Relaxed structures from a DFT study of Sb on Si's site at the intrinsic stacking fault on (111) in SiC (F-43m)

They can include metastable forms, forms that only their symmetry keeps from distorting, and reference structures, such as a clean host or a free molecule. Many lattices were held, and may come from another functional. Learned potentials proposed many of the starting structures, and made any amorphous part.

A periodic cell with the fault and a point defect at one site (132 C, 1 Sb and 131 Si atoms, charge +1), relaxed in r2SCAN:
264
Lattice="9.2362 -5.3325 0 0 10.6651 0 0 0 27.6685" pbc="T T T"
C 4.619 -2.666 1.878
C 7.698 -2.667 1.878
C 0.001 -0.001 1.878
C 3.08 0 1.878
C 6.159 -0.001 1.878
C 1.54 2.666 1.878
C 4.619 2.666 1.878
C 7.698 2.666 1.878
C 0.001 5.332 1.878
C 3.08 5.332 1.878
C 6.158 5.332 1.878
C 1.54 7.999 1.878
Si 6.158 -3.555 2.501
Si 1.54 -0.889 2.502
Si 4.619 -0.889 2.502
Si 7.698 -0.89 2.502
Si 0.001 1.777 2.502
Si 3.08 1.777 2.502
Si 6.158 1.777 2.502
Si 1.541 4.443 2.502
Si 4.619 4.443 2.502
Si 7.697 4.443 2.502
Si 0.001 7.11 2.501
Si 3.08 7.11 2.501
C 6.158 -3.556 4.388
C 1.54 -0.889 4.389
C 4.619 -0.889 4.389
C 7.698 -0.89 4.389
C 0.001 1.777 4.389
C 3.08 1.777 4.389
C 6.158 1.777 4.388
C 1.54 4.443 4.389
C 4.619 4.443 4.389
C 7.697 4.443 4.389
C 0.001 7.11 4.388
C 3.079 7.11 4.388
Si 7.698 -4.444 5.01
Si 3.08 -1.777 5.011
Si 6.158 -1.778 5.01
Si 1.54 0.889 5.011
Si 4.619 0.888 5.011
Si 7.698 0.888 5.01
Si 0.001 3.554 5.01
Si 3.08 3.554 5.011
Si 6.158 3.554 5.011
Si 1.54 6.221 5.01
Si 4.619 6.221 5.01
Si 0.001 8.887 5.01
C 7.698 -4.444 6.898
C 3.079 -1.777 6.9
C 6.157 -1.778 6.898
C 1.54 0.888 6.901
C 4.619 0.889 6.901
C 7.697 0.889 6.898
C 0.001 3.554 6.9
C 3.079 3.554 6.901
C 6.158 3.554 6.9
C 1.539 6.22 6.898
C 4.619 6.22 6.898
C 0.001 8.887 6.899
Si 7.696 -2.666 7.518
Si 0 -0.001 7.519
Si 3.08 0.001 7.521
Si 6.159 -0.001 7.519
Si 1.541 2.666 7.521
Si 4.618 2.666 7.521
Si 7.698 2.666 7.518
Si -0.001 5.332 7.517
Si 3.079 5.333 7.518
Si 6.159 5.333 7.517
Si 1.54 7.997 7.518
Si 4.618 7.997 7.518
C 7.695 -2.665 9.407
C 0 -0.001 9.41
C 3.079 0 9.416
C 6.158 -0.001 9.41
C 9.234 0.001 9.407
C 1.54 2.666 9.416
C 4.619 2.666 9.416
C 7.7 2.668 9.408
C 3.079 5.333 9.41
C 6.16 5.333 9.407
C 1.54 7.996 9.407
C 4.618 7.995 9.407
Si 6.158 -3.556 10.027
Si 9.23 -3.554 10.024
Si 4.62 -0.895 10.024
Si 7.697 -0.889 10.03
Si 3.079 1.777 10.034
Si 6.164 1.779 10.024
Si 1.535 4.448 10.023
Si 4.623 4.448 10.023
Si 7.697 4.444 10.03
Si 0 7.11 10.028
Si 3.079 7.109 10.03
Si 1.538 9.77 10.024
C 6.158 -3.556 11.919
C 9.225 -3.553 11.914
C 4.622 -0.901 11.913
C 7.699 -0.89 11.924
C 6.169 1.779 11.914
C 7.696 4.443 11.924
C 1.531 4.452 11.913
C 4.626 4.452 11.913
C 0 7.11 11.919
C 3.079 7.112 11.924
C 1.536 9.765 11.913
C 3.079 1.777 11.951
Si 3.079 -1.778 12.549
Si 6.164 -1.784 12.549
Si 1.51 0.871 12.509
Si 4.648 0.871 12.508
Si 7.706 0.886 12.549
Si 9.23 3.548 12.55
Si 0 3.554 12.549
Si 3.079 3.589 12.508
Si 6.158 3.554 12.549
Si 1.537 6.229 12.55
Si 4.62 6.23 12.549
Si 7.689 6.219 12.55
C 6.177 -1.795 14.447
C 1.4 0.808 14.397
C 4.758 0.808 14.397
C 7.722 0.88 14.448
C 9.217 3.538 14.448
C 3.079 3.716 14.397
C 1.535 6.246 14.448
C 4.623 6.246 14.447
C 7.673 6.212 14.448
C 3.079 -1.769 14.451
C 0.008 3.55 14.451
C 6.15 3.55 14.451
Si 6.158 -3.555 15.087
Si 9.18 -3.558 15.089
Si 4.649 -0.937 15.088
Si 7.703 -0.893 15.086
Sb 3.079 1.777 15.095
Si 6.214 1.775 15.088
Si 7.692 4.44 15.086
Si 1.513 4.493 15.089
Si 4.645 4.493 15.089
Si 0 7.11 15.087
Si 3.079 7.116 15.086
Si 1.51 9.729 15.089
C 6.158 -3.556 16.979
C 1.538 -0.888 16.979
C 4.621 -0.887 16.979
C 7.7 -0.891 16.977
C 0.001 1.774 16.979
C 6.158 1.774 16.979
C 1.543 4.444 16.979
C 4.616 4.444 16.979
C 7.695 4.442 16.977
C 0.001 7.11 16.979
C 3.079 7.113 16.977
C 3.079 1.777 17.159
Si 3.08 -1.779 17.615
Si 6.164 -1.781 17.616
Si 7.703 0.884 17.616
Si 0 3.555 17.615
Si 6.159 3.555 17.615
Si 9.231 3.552 17.616
Si 1.54 6.228 17.616
Si 4.618 6.228 17.616
Si 7.692 6.217 17.616
Si 1.506 0.869 17.663
Si 4.653 0.869 17.663
Si 3.079 3.594 17.663
C 3.08 -1.776 19.494
C 6.161 -1.778 19.496
C 1.53 0.883 19.524
C 4.629 0.883 19.524
C 7.699 0.886 19.496
C 0.002 3.554 19.494
C 3.079 3.566 19.524
C 6.157 3.554 19.494
C 9.235 3.554 19.496
C 1.541 6.223 19.496
C 4.618 6.223 19.496
C 7.696 6.219 19.496
Si 4.62 -2.665 20.13
Si 7.699 -2.668 20.13
Si 3.08 -0.005 20.142
Si 6.168 -0.006 20.144
Si 1.536 2.668 20.142
Si 4.623 2.668 20.142
Si 7.697 2.664 20.13
Si 0.003 5.332 20.13
Si 3.08 5.343 20.144
Si 6.156 5.332 20.13
Si 9.227 5.327 20.144
Si 1.539 8 20.13
C 4.619 -2.666 22.01
C 7.699 -2.668 22.01
C 3.08 -0.002 22.018
C 6.163 -0.003 22.019
C 1.54 2.666 22.018
C 4.62 2.666 22.017
C 7.697 2.665 22.01
C 0.002 5.332 22.01
C 3.08 5.337 22.019
C 6.157 5.331 22.01
C 9.233 5.33 22.019
C 1.54 8 22.01
Si 6.158 -3.556 22.641
Si 4.621 -0.89 22.646
Si 7.701 -0.891 22.645
Si 0 1.776 22.646
Si 3.08 1.777 22.646
Si 6.16 1.776 22.646
Si 1.54 4.445 22.646
Si 4.619 4.445 22.646
Si 7.695 4.442 22.645
Si 0.001 7.11 22.641
Si 3.08 7.113 22.645
Si 1.539 9.775 22.646
C 6.159 -3.556 24.522
C 1.54 -0.89 24.526
C 4.62 -0.89 24.526
C 7.7 -0.89 24.525
C 0 1.776 24.526
C 3.08 1.777 24.526
C 6.159 1.777 24.526
C 1.541 4.444 24.525
C 4.619 4.444 24.525
C 7.696 4.442 24.525
C 0.001 7.109 24.522
C 3.08 7.112 24.525
Si 7.697 -4.445 25.153
Si 3.08 -1.777 25.154
Si 6.159 -1.779 25.153
Si 1.54 0.888 25.154
Si 4.62 0.888 25.154
Si 7.699 0.888 25.153
Si 0.002 3.554 25.154
Si 3.08 3.555 25.153
Si 6.158 3.554 25.154
Si 1.541 6.222 25.153
Si 4.619 6.222 25.153
Si 0 8.887 25.153
C 7.697 -4.445 27.036
C 3.08 -1.777 27.036
C 6.159 -1.778 27.035
C 1.54 0.888 27.036
C 4.619 0.888 27.036
C 7.699 0.888 27.035
C 0.001 3.554 27.036
C 3.08 3.555 27.036
C 6.158 3.554 27.036
C 1.54 6.221 27.035
C 4.619 6.221 27.035
C 0.001 8.887 27.035
Si 4.619 -2.666 27.662
Si 7.698 -2.667 27.662
Si 0.001 -0.001 27.662
Si 3.08 0 27.662
Si 6.159 -0.001 27.662
Si 1.541 2.666 27.662
Si 4.619 2.666 27.662
Si 7.698 2.665 27.662
Si 0.002 5.332 27.662
Si 3.08 5.332 27.661
Si 6.158 5.332 27.662
Si 1.54 7.999 27.662

A periodic cell with the fault and a point defect at one site (132 C, 1 Sb and 131 Si atoms, charge +1), relaxed in r2SCAN:
264
Lattice="9.2362 -5.3325 0 0 10.6651 0 0 0 27.6685" pbc="T T T"
C 4.618 -2.667 1.875
C 7.697 -2.667 1.876
C 0.001 0 1.875
C 3.079 0 1.875
C 6.158 -0.001 1.875
C 1.54 2.665 1.875
C 4.619 2.666 1.876
C 7.697 2.666 1.875
C 0 5.332 1.875
C 3.079 5.332 1.875
C 6.158 5.332 1.875
C 1.54 7.998 1.876
Si 6.158 -3.556 2.497
Si 1.54 -0.889 2.496
Si 4.618 -0.889 2.496
Si 7.697 -0.889 2.497
Si 0 1.777 2.497
Si 3.079 1.777 2.497
Si 6.158 1.777 2.497
Si 1.54 4.443 2.496
Si 4.619 4.443 2.497
Si 7.698 4.443 2.496
Si 0 7.109 2.497
Si 3.079 7.109 2.497
C 6.157 -3.555 4.387
C 1.54 -0.89 4.386
C 4.617 -0.889 4.384
C 7.697 -0.889 4.387
C 0 1.777 4.386
C 3.079 1.777 4.386
C 6.158 1.777 4.387
C 1.54 4.441 4.384
C 4.619 4.443 4.387
C 7.699 4.444 4.384
C 0 7.109 4.387
C 3.079 7.109 4.387
Si 7.697 -4.444 5.005
Si 3.079 -1.778 5.005
Si 6.155 -1.777 5.004
Si 1.54 0.888 5.005
Si 4.619 0.888 5.005
Si 7.697 0.888 5.008
Si 0 3.554 5.005
Si 3.079 3.554 5.005
Si 6.161 3.556 5.004
Si 1.54 6.218 5.004
Si 4.619 6.221 5.008
Si 0 8.887 5.005
C 7.697 -4.443 6.897
C 6.152 -1.775 6.894
C 1.54 0.888 6.898
C 4.618 0.89 6.897
C 7.697 0.888 6.901
C -0.001 3.554 6.897
C 3.08 3.554 6.897
C 6.164 3.558 6.894
C 1.54 6.214 6.894
C 4.618 6.221 6.901
C 0.002 8.886 6.897
C 3.078 8.886 6.897
Si 4.616 -2.666 7.518
Si 7.689 -2.662 7.506
Si 3.08 -0.001 7.512
Si 6.156 0.001 7.518
Si 1.54 2.667 7.512
Si 4.627 2.671 7.506
Si 7.699 2.666 7.518
Si 0 5.33 7.518
Si 3.08 5.33 7.518
Si 6.16 5.334 7.518
Si 1.54 7.988 7.506
Si -0.001 10.664 7.512
C 7.679 -2.656 9.393
C 0.001 0.001 9.413
C 3.078 0.001 9.412
C 6.154 0.004 9.412
C 1.54 2.665 9.413
C 4.637 2.677 9.393
C 7.703 2.668 9.413
C -0.001 5.327 9.412
C 3.08 5.327 9.412
C 6.162 5.336 9.412
C 1.54 7.977 9.393
C 4.613 8.001 9.412
Si 9.21 -3.539 9.985
Si 4.619 -0.889 10.036
Si 7.69 -0.883 10.032
Si 3.106 1.793 9.985
Si 6.166 1.781 10.032
Si 9.235 1.768 10.032
Si 1.54 4.444 10.036
Si 4.625 4.45 10.032
Si 7.697 4.443 10.036
Si 3.08 7.101 10.032
Si 6.149 7.113 10.032
Si 1.54 9.745 9.985
C 9.094 -3.472 11.868
C 4.612 -0.884 11.931
C 7.677 -0.873 11.925
C 6.182 1.788 11.925
C 9.234 1.752 11.925
C 3.222 1.86 11.868
C 1.54 4.436 11.931
C 7.705 4.448 11.931
C 4.64 4.46 11.925
C 3.082 7.085 11.925
C 6.134 7.121 11.925
C 1.54 9.612 11.868
Si 6.152 -1.774 12.567
Si 9.207 -1.729 12.566
Sb 1.54 0.889 12.564
Si 4.675 0.892 12.567
Si 7.697 0.889 12.564
Si 9.211 3.505 12.566
Si 3.11 3.604 12.566
Si 6.164 3.559 12.567
Si 1.54 6.214 12.567
Si 4.618 6.222 12.564
Si 7.641 6.224 12.566
Si 3.105 8.838 12.567
C 7.698 -4.441 14.456
C 3.077 -1.777 14.457
C 6.156 -1.776 14.457
C 4.618 0.891 14.456
C 7.698 0.889 14.455
C -0.001 3.554 14.456
C 3.081 3.554 14.456
C 6.16 3.557 14.457
C 1.54 6.22 14.457
C 4.619 6.222 14.455
C 0.003 8.888 14.456
C 1.54 0.889 14.628
Si 6.153 -3.552 15.098
Si 9.204 -3.535 15.143
Si 4.62 -0.889 15.099
Si 7.693 -0.885 15.098
Si 3.113 1.797 15.143
Si 6.164 1.781 15.098
Si 1.54 4.445 15.099
Si 4.624 4.448 15.098
Si 7.697 4.444 15.099
Si 0 7.105 15.098
Si 3.08 7.105 15.098
Si 1.54 9.739 15.143
C 6.157 -3.555 16.984
C 9.228 -3.549 17.01
C 4.617 -0.887 16.985
C 7.697 -0.887 16.984
C 3.089 1.783 17.01
C 6.159 1.778 16.983
C 1.54 4.442 16.985
C 4.62 4.445 16.983
C 7.699 4.445 16.985
C 0 7.109 16.983
C 3.08 7.109 16.984
C 1.54 9.766 17.01
Si 6.158 -1.777 17.617
Si 9.234 -1.77 17.627
Si 1.54 0.889 17.628
Si 4.626 0.888 17.627
Si 7.698 0.889 17.617
Si 9.232 3.55 17.627
Si 3.082 3.563 17.627
Si 6.158 3.556 17.617
Si 1.54 6.221 17.617
Si 4.619 6.222 17.617
Si 7.69 6.22 17.627
Si 3.084 8.882 17.627
C 3.082 -1.779 19.502
C 6.159 -1.778 19.496
C 1.54 0.889 19.501
C 4.621 0.888 19.502
C 7.697 0.889 19.496
C 0.001 3.558 19.502
C 3.08 3.558 19.502
C 6.158 3.555 19.496
C 9.234 3.554 19.502
C 1.54 6.222 19.496
C 4.619 6.221 19.496
C 7.695 6.22 19.502
Si 4.621 -2.667 20.131
Si 7.697 -2.666 20.13
Si -0.001 -0.001 20.132
Si 3.081 -0.001 20.132
Si 6.16 -0.001 20.131
Si 1.54 2.668 20.132
Si 4.619 2.667 20.131
Si 7.696 2.666 20.131
Si 0.001 5.335 20.131
Si 3.079 5.335 20.131
Si 6.156 5.332 20.131
Si 1.54 7.998 20.13
C 4.62 -2.667 22.011
C 7.697 -2.666 22.01
C 0 0 22.011
C 3.08 0 22.011
C 6.159 -0.001 22.011
C 1.54 2.667 22.011
C 4.619 2.666 22.011
C 7.697 2.666 22.011
C 0.001 5.334 22.011
C 3.079 5.334 22.011
C 6.157 5.332 22.011
C 1.54 7.999 22.01
Si 6.159 -3.555 22.64
Si 1.54 -0.889 22.639
Si 4.62 -0.889 22.64
Si 7.698 -0.889 22.64
Si 0 1.778 22.639
Si 3.08 1.778 22.639
Si 6.158 1.777 22.64
Si 1.54 4.445 22.64
Si 4.618 4.444 22.64
Si 7.697 4.443 22.639
Si 0.001 7.111 22.64
Si 3.08 7.111 22.64
C 6.158 -3.555 24.522
C 1.54 -0.889 24.521
C 4.619 -0.889 24.522
C 7.698 -0.889 24.522
C 0.001 1.777 24.522
C 3.079 1.777 24.522
C 6.158 1.777 24.522
C 1.54 4.444 24.522
C 4.618 4.443 24.522
C 7.697 4.444 24.522
C 0.001 7.11 24.522
C 3.08 7.11 24.522
Si 7.698 -4.444 25.148
Si 3.079 -1.777 25.148
Si 6.158 -1.778 25.148
Si 1.54 0.889 25.148
Si 4.619 0.888 25.148
Si 7.698 0.889 25.148
Si 0.001 3.555 25.148
Si 3.079 3.555 25.148
Si 6.158 3.555 25.148
Si 1.54 6.221 25.148
Si 4.619 6.221 25.148
Si 0.001 8.888 25.148
C 7.697 -4.444 27.033
C 3.079 -1.778 27.033
C 6.158 -1.778 27.033
C 1.54 0.888 27.032
C 4.619 0.888 27.033
C 7.697 0.888 27.033
C 0.001 3.555 27.033
C 3.079 3.555 27.033
C 6.158 3.555 27.033
C 1.54 6.221 27.033
C 4.619 6.221 27.033
C 0.001 8.887 27.033
Si 4.619 -2.667 27.657
Si 7.697 -2.667 27.657
Si 0.001 0 27.656
Si 3.079 0 27.657
Si 6.158 0 27.657
Si 1.54 2.666 27.657
Si 4.619 2.666 27.657
Si 7.697 2.666 27.657
Si 0 5.332 27.657
Si 3.079 5.332 27.657
Si 6.158 5.332 27.657
Si 1.54 7.998 27.657

A periodic cell with the fault and a point defect at one site (132 C, 1 Sb and 131 Si atoms, charge +1), relaxed in r2SCAN:
264
Lattice="9.2362 -5.3325 0 0 10.6651 0 0 0 27.6685" pbc="T T T"
Si 4.619 -2.668 -0.001
Si 7.698 -2.667 0
Si 0 -0.001 -0.001
Si 3.079 -0.001 -0.001
Si 6.159 -0.001 -0.001
Si 1.54 2.666 -0.001
Si 4.618 2.665 0
Si 7.697 2.665 -0.001
Si 0 5.332 -0.001
Si 3.079 5.332 -0.001
Si 6.157 5.331 -0.001
Si 1.54 7.999 0
C 4.619 -2.667 1.881
C 7.698 -2.667 1.882
C 0 -0.001 1.882
C 3.079 -0.001 1.882
C 6.158 -0.001 1.881
C 1.54 2.665 1.882
C 4.618 2.665 1.882
C 7.697 2.665 1.881
C 0 5.332 1.881
C 3.079 5.332 1.881
C 6.157 5.331 1.881
C 1.54 7.998 1.882
Si 6.158 -3.556 2.508
Si 1.54 -0.889 2.508
Si 4.619 -0.89 2.507
Si 7.698 -0.89 2.508
Si 0.001 1.777 2.508
Si 3.079 1.777 2.508
Si 6.158 1.776 2.508
Si 1.54 4.443 2.507
Si 4.618 4.443 2.508
Si 7.697 4.443 2.507
Si 0 7.11 2.508
Si 3.079 7.11 2.508
C 6.158 -3.556 4.392
C 1.54 -0.889 4.392
C 4.619 -0.89 4.392
C 7.698 -0.89 4.392
C 0.001 1.777 4.392
C 3.079 1.777 4.392
C 6.158 1.777 4.392
C 1.54 4.443 4.392
C 4.618 4.443 4.392
C 7.697 4.443 4.392
C 0 7.11 4.392
C 3.079 7.11 4.392
Si 7.697 -4.445 5.016
Si 3.079 -1.778 5.016
Si 6.158 -1.779 5.016
Si 1.54 0.888 5.017
Si 4.618 0.888 5.016
Si 7.697 0.888 5.015
Si 0.001 3.554 5.016
Si 3.079 3.554 5.016
Si 6.157 3.554 5.016
Si 1.54 6.221 5.016
Si 4.618 6.221 5.015
Si 0 8.887 5.016
C 7.697 -4.445 6.903
C 3.079 -1.778 6.903
C 6.159 -1.779 6.903
C 1.54 0.888 6.904
C 4.618 0.888 6.903
C 7.697 0.888 6.902
C 0.001 3.554 6.903
C 3.079 3.554 6.903
C 6.157 3.554 6.903
C 1.54 6.221 6.903
C 4.618 6.221 6.902
C 0 8.887 6.903
Si 4.619 -2.667 7.523
Si 7.698 -2.667 7.525
Si 0.001 -0.001 7.525
Si 3.079 0 7.525
Si 6.158 -0.001 7.523
Si 1.54 2.665 7.525
Si 4.618 2.665 7.525
Si 7.697 2.665 7.523
Si 0 5.332 7.523
Si 3.079 5.332 7.523
Si 6.158 5.332 7.523
Si 1.54 7.999 7.525
C 4.618 -2.667 9.412
C 7.698 -2.667 9.415
C 0 -0.001 9.415
C 3.079 0 9.415
C 6.158 0 9.412
C 1.54 2.666 9.415
C 4.618 2.665 9.415
C 7.698 2.665 9.412
C 0 5.332 9.412
C 3.08 5.332 9.412
C 6.158 5.332 9.412
C 1.54 7.999 9.415
Si 6.157 -3.555 10.031
Si 1.54 -0.888 10.035
Si 4.62 -0.89 10.031
Si 7.697 -0.889 10.031
Si 0.001 1.776 10.035
Si 3.078 1.776 10.035
Si 6.159 1.777 10.031
Si 1.54 4.445 10.031
Si 4.619 4.444 10.031
Si 7.696 4.442 10.031
Si 0 7.109 10.031
Si 3.079 7.109 10.032
C 6.156 -3.555 11.921
C 1.54 -0.89 11.93
C 4.621 -0.89 11.92
C 7.696 -0.888 11.921
C 0 1.777 11.93
C 3.079 1.777 11.93
C 6.16 1.778 11.921
C 1.54 4.446 11.92
C 4.62 4.444 11.921
C 7.695 4.442 11.92
C 0 7.107 11.921
C 3.079 7.108 11.921
Si 6.159 -1.778 12.548
Si 4.625 0.886 12.542
Si 7.697 0.888 12.547
Si 9.231 3.55 12.542
Si -0.001 3.562 12.542
Si 3.08 3.562 12.542
Si 6.157 3.554 12.548
Si 1.54 6.222 12.548
Si 4.619 6.221 12.547
Si 7.691 6.218 12.542
Si 3.085 8.883 12.542
Si 1.54 0.888 12.553
C 6.158 -1.778 14.447
C 9.234 -1.766 14.436
C 4.631 0.885 14.436
C 7.697 0.888 14.442
C 9.227 3.545 14.436
C 3.082 3.567 14.436
C 6.158 3.554 14.447
C 1.54 6.22 14.447
C 4.618 6.221 14.442
C 7.685 6.217 14.436
C 3.088 8.878 14.436
C 1.54 0.888 14.475
Si 9.206 -3.538 15.028
Si 3.11 1.794 15.028
Si 1.54 9.74 15.028
Si 4.62 -0.89 15.069
Si 7.692 -0.883 15.071
Si 6.166 1.778 15.071
Si 9.234 1.769 15.071
Si 1.54 4.444 15.069
Si 4.624 4.449 15.071
Si 7.696 4.442 15.069
Si 3.082 7.101 15.071
Si 6.15 7.111 15.071
C 9.097 -3.475 16.918
C 3.219 1.857 16.918
C 1.54 9.613 16.918
C 4.613 -0.886 16.97
C 7.679 -0.873 16.97
C 6.181 1.784 16.97
C 9.231 1.753 16.97
C 1.54 4.437 16.97
C 7.703 4.446 16.97
C 4.637 4.459 16.97
C 3.084 7.086 16.97
C 6.135 7.117 16.97
Si 6.154 -1.776 17.603
Si 9.21 -1.728 17.605
Sb 1.54 0.888 17.61
Si 4.675 0.886 17.606
Si 7.697 0.888 17.605
Si 9.207 3.506 17.605
Si 3.106 3.604 17.605
Si 6.162 3.556 17.603
Si 1.54 6.216 17.603
Si 4.618 6.221 17.605
Si 7.641 6.218 17.605
Si 3.109 8.839 17.605
C 3.08 -1.778 19.49
C 6.158 -1.779 19.489
C 4.619 0.887 19.49
C 7.697 0.888 19.491
C 0.001 3.554 19.49
C 3.079 3.554 19.49
C 6.158 3.554 19.488
C 1.54 6.22 19.489
C 4.619 6.22 19.491
C 7.697 6.22 19.49
C 0 8.887 19.49
C 1.54 0.888 19.671
Si 4.624 -2.67 20.129
Si 7.695 -2.666 20.127
Si 6.163 -0.004 20.129
Si 4.621 2.667 20.128
Si 7.692 2.662 20.129
Si 0 5.337 20.129
Si 3.079 5.337 20.129
Si 6.153 5.329 20.129
Si 1.54 7.995 20.128
Si 3.113 -0.02 20.174
Si 1.54 2.704 20.174
Si 9.203 5.312 20.174
C 4.62 -2.667 22.01
C 7.698 -2.668 22.008
C 3.09 -0.007 22.037
C 6.159 -0.002 22.01
C 1.54 2.677 22.037
C 4.618 2.665 22.008
C 7.696 2.665 22.01
C 0.001 5.333 22.01
C 3.079 5.333 22.01
C 6.157 5.33 22.01
C 9.226 5.326 22.037
C 1.54 7.999 22.008
Si 7.699 -0.889 22.643
Si 6.158 1.775 22.644
Si 4.617 4.443 22.643
Si -0.001 7.11 22.643
Si 3.08 7.11 22.644
Si 6.159 7.108 22.644
Si 9.233 -3.553 22.654
Si 4.628 -0.895 22.657
Si 3.083 1.779 22.654
Si 7.688 4.437 22.657
Si 1.54 4.454 22.657
Si 1.54 9.771 22.654
C 6.159 -3.557 24.524
C 4.623 -0.892 24.533
C 7.698 -0.89 24.524
C -0.001 1.777 24.53
C 3.08 1.777 24.53
C 6.157 1.776 24.524
C 1.54 4.448 24.533
C 4.618 4.442 24.524
C 7.693 4.441 24.533
C 0 7.11 24.524
C 3.079 7.11 24.524
C 1.54 9.774 24.53
Si 3.081 -1.779 25.16
Si 6.161 -1.78 25.159
Si 1.54 0.888 25.159
Si 4.62 0.887 25.16
Si 7.697 0.888 25.155
Si 0 3.556 25.16
Si 3.079 3.556 25.159
Si 6.155 3.552 25.159
Si 9.235 3.553 25.159
Si 1.54 6.224 25.159
Si 4.619 6.22 25.155
Si 7.696 6.22 25.16
C 3.08 -1.779 27.039
C 6.16 -1.779 27.039
C 1.54 0.888 27.039
C 4.619 0.888 27.039
C 7.697 0.888 27.037
C 0 3.555 27.039
C 3.079 3.555 27.039
C 6.156 3.553 27.039
C 1.54 6.222 27.039
C 4.619 6.22 27.037
C 7.697 6.22 27.039
C 0 8.886 27.039
